Relaxed surfaces of Sb4Te3 (R-3m)

Miller indices refer to the conventional cell with roughly a = 4.3 Å, c = 43.6 Å. A slab's termination, or an adsorbate's site, needn't be the most stable one. Unless it was free, the lattice is the bulk crystal's, which may come from another functional.

A (1 0 -1 10) slab (32 Sb and 24 Te atoms), relaxed in r2SCAN+D4:
56
Lattice="8.6066 0 0 0 18.8316 0 0 0 25.4835" pbc="T T F"
Te 0 18.686 7.292
Te 0 14.302 7.542
Sb 2.152 16.17 7.621
Sb 6.455 16.17 7.621
Te 4.303 14.129 7.797
Sb 2.128 11.377 8.848
Sb 6.479 11.377 8.848
Sb 0 9.429 9.215
Sb 4.303 9.472 9.193
Te 2.134 6.583 9.297
Te 6.472 6.583 9.297
Sb 0 4.659 9.651
Sb 4.303 4.673 9.699
Sb 0 0.024 10.002
Sb 4.303 0.013 10.032
Te 2.176 2.278 10.167
Te 6.431 2.278 10.167
Te 2.188 16.751 10.408
Te 6.419 16.751 10.408
Sb 0 14.122 11.325
Sb 4.303 14.099 11.27
Sb 2.138 12.203 11.571
Sb 6.468 12.203 11.571
Te 4.303 9.369 12.04
Te 0 9.442 12.177
Sb 2.123 7.291 12.415
Sb 6.483 7.291 12.415
Te 0 4.899 12.735
Te 4.303 4.935 12.748
Sb 2.18 2.543 13.069
Sb 6.427 2.543 13.069
Te 4.303 0.391 13.307
Te 0 0.464 13.444
Sb 2.165 16.462 13.913
Sb 6.442 16.462 13.913
Sb 4.303 14.543 14.158
Sb 0 14.566 14.213
Te 2.116 11.914 15.076
Te 6.491 11.914 15.076
Te 2.128 7.556 15.316
Te 6.479 7.556 15.316
Sb 0 9.82 15.452
Sb 4.303 9.809 15.481
Sb 0 5.161 15.784
Sb 4.303 5.174 15.833
Te 2.169 3.25 16.187
Te 6.438 3.25 16.187
Sb 0 0.361 16.291
Sb 4.303 0.404 16.269
Sb 2.176 17.288 16.636
Sb 6.431 17.288 16.636
Te 0 14.536 17.686
Sb 2.152 12.495 17.862
Sb 6.455 12.495 17.862
Te 4.303 14.363 17.942
Te 4.303 9.979 18.192
